Relaxed structures: CaHfO3/BaSn0.75Ti0.25O3 on KNbO3(001)

Each layer is strained to the substrate's lattice, and an alloy is one ordered cell. In a superlattice, the layers' middles were held while the interfaces relaxed.

Bulk CaHfO3, strained in its (001) plane, started from a⁻a⁻c⁺ tilts (CaHfO3), relaxed in r2SCAN:
{"group": "Pnma", "cell": {"a": 5.652, "b": 7.965, "c": 5.652}, "sites": [["Ca", "4c", 0.0449, 0.75, 0.4897], ["Hf", "4a", 0, 0, 0], ["O", "4c", 0.0371, 0.25, 0.1027], ["O", "8d", 0.2008, 0.0542, 0.7005]]}

Bulk CaHfO3, strained in its (001) plane, started from a⁻a⁻c⁻ tilts (CaHfO3), relaxed in r2SCAN:
{"group": "C2/c", "cell": {"a": 9.829, "b": 5.652, "c": 5.652, "beta": 124.92}, "sites": [["Ca", "4e", 0, 0.2443, 0.25], ["Hf", "4c", 0.25, 0.25, 0], ["O", "4e", 0, 0.1636, 0.75], ["O", "8f", 0.2084, 0.4451, 0.2635]]}

A superlattice of the two layers (11 Ba, 13 Ca, 13 Hf, 72 O, 8 Sn and 3 Ti atoms), relaxed in r2SCAN:
120
Lattice="5.652 0 0 0 5.652 0 0.0006 -0.0038 48.8383" pbc="T T T"
O 3.972 1.157 0.18
O 4.495 3.999 0.175
O 0.134 0.004 2.09
O 2.722 2.823 2.157
Ba 5.643 2.788 2.164
Ba 2.841 5.615 2.171
O 4.227 1.447 4.147
O 4.195 4.205 4.147
O 1.478 1.407 4.228
Ti 2.807 2.808 4.182
O 1.428 4.164 4.226
Sn 0.009 5.635 4.174
O 2.847 2.818 6.212
Ba 5.648 2.816 6.237
Ba 2.83 5.642 6.238
O 5.637 5.644 6.251
O 4.149 1.322 8.347
O 1.324 1.502 8.345
Sn 2.826 2.825 8.346
O 4.329 4.147 8.347
O 1.503 4.327 8.345
Sn 0 5.651 8.346
O 0.001 5.65 10.443
Ba 0 2.824 10.465
O 2.825 2.824 10.49
Ba 2.826 5.65 10.465
O 1.462 1.431 12.519
O 4.219 1.46 12.518
Ti 2.826 2.824 12.519
O 1.433 4.188 12.519
O 4.191 4.217 12.518
Sn 0 5.65 12.519
O 2.827 2.824 14.547
Ba 0 2.824 14.572
Ba 2.826 5.65 14.572
O 5.651 5.65 14.594
O 4.155 1.328 16.719
O 1.322 1.492 16.678
Sn 2.816 2.822 16.693
O 4.318 4.149 16.706
O 1.492 4.319 16.656
Sn 5.65 5.645 16.69
O 2.754 2.837 18.826
Ba 5.645 2.819 18.795
O 0.043 5.619 18.793
Ba 2.818 5.648 18.803
O 4.21 1.459 20.734
O 4.151 4.233 20.826
Sn 5.637 0.001 20.87
Ti 2.849 2.823 20.877
O 1.478 1.388 20.953
O 1.456 4.223 20.998
Ca 2.88 0.123 22.7
O 2.978 2.638 22.829
Ba 0.013 2.867 22.834
O 5.285 0.037 22.9
O 1.82 4.628 24.499
O 1.126 1.745 24.827
Hf 2.82 2.834 24.953
Hf 0.078 5.636 24.965
O 4.026 1.19 25.279
O 4.549 3.983 25.306
Ca 5.639 2.567 26.917
O 2.302 3.1 26.932
Ca 2.915 5.44 26.867
O 0.582 0.131 26.951
O 3.977 1.137 28.463
O 4.552 3.945 28.511
Hf 2.853 2.84 28.928
Hf 0.01 5.646 28.936
O 1.155 1.686 29.329
O 1.696 4.502 29.392
Ca 2.77 0.254 30.922
O 3.419 2.606 30.917
Ca 0.074 3.077 30.901
O 5.069 5.445 30.92
O 1.134 1.687 32.476
O 1.693 4.513 32.476
Hf 2.827 2.822 32.908
Hf 0.001 5.648 32.908
O 3.96 1.131 33.339
O 4.519 3.957 33.339
O 0.581 0.206 34.899
Ca 5.595 2.569 34.899
O 2.246 3.032 34.899
Ca 2.885 5.395 34.899
O 3.96 1.131 36.459
O 4.519 3.957 36.459
Hf 2.827 2.822 36.89
Hf 0.001 5.648 36.89
O 1.134 1.687 37.322
O 1.693 4.513 37.322
Ca 2.769 0.25 38.882
O 3.407 2.613 38.882
Ca 0.059 3.076 38.882
O 5.072 5.439 38.882
O 1.138 1.689 40.429
O 1.687 4.515 40.429
Hf 0.001 0.005 40.867
Hf 2.823 2.831 40.867
O 3.965 1.146 41.308
O 4.511 3.973 41.309
O 0.593 0.227 42.852
Ca 5.579 2.582 42.87
O 2.229 3.05 42.852
Ca 2.894 5.407 42.87
O 3.959 1.16 44.426
O 4.513 3.983 44.429
Hf 0.019 0.015 44.834
Hf 2.8 2.84 44.833
O 1.093 1.746 45.27
O 1.729 4.574 45.263
O 3.318 2.656 46.83
O 5.132 5.477 46.815
Ca 2.807 0.242 46.881
Ca 5.652 3.073 46.883
O 1.159 1.653 48.539
O 1.628 4.486 48.537
Sn 5.622 0.019 48.8
Hf 2.857 2.844 48.824
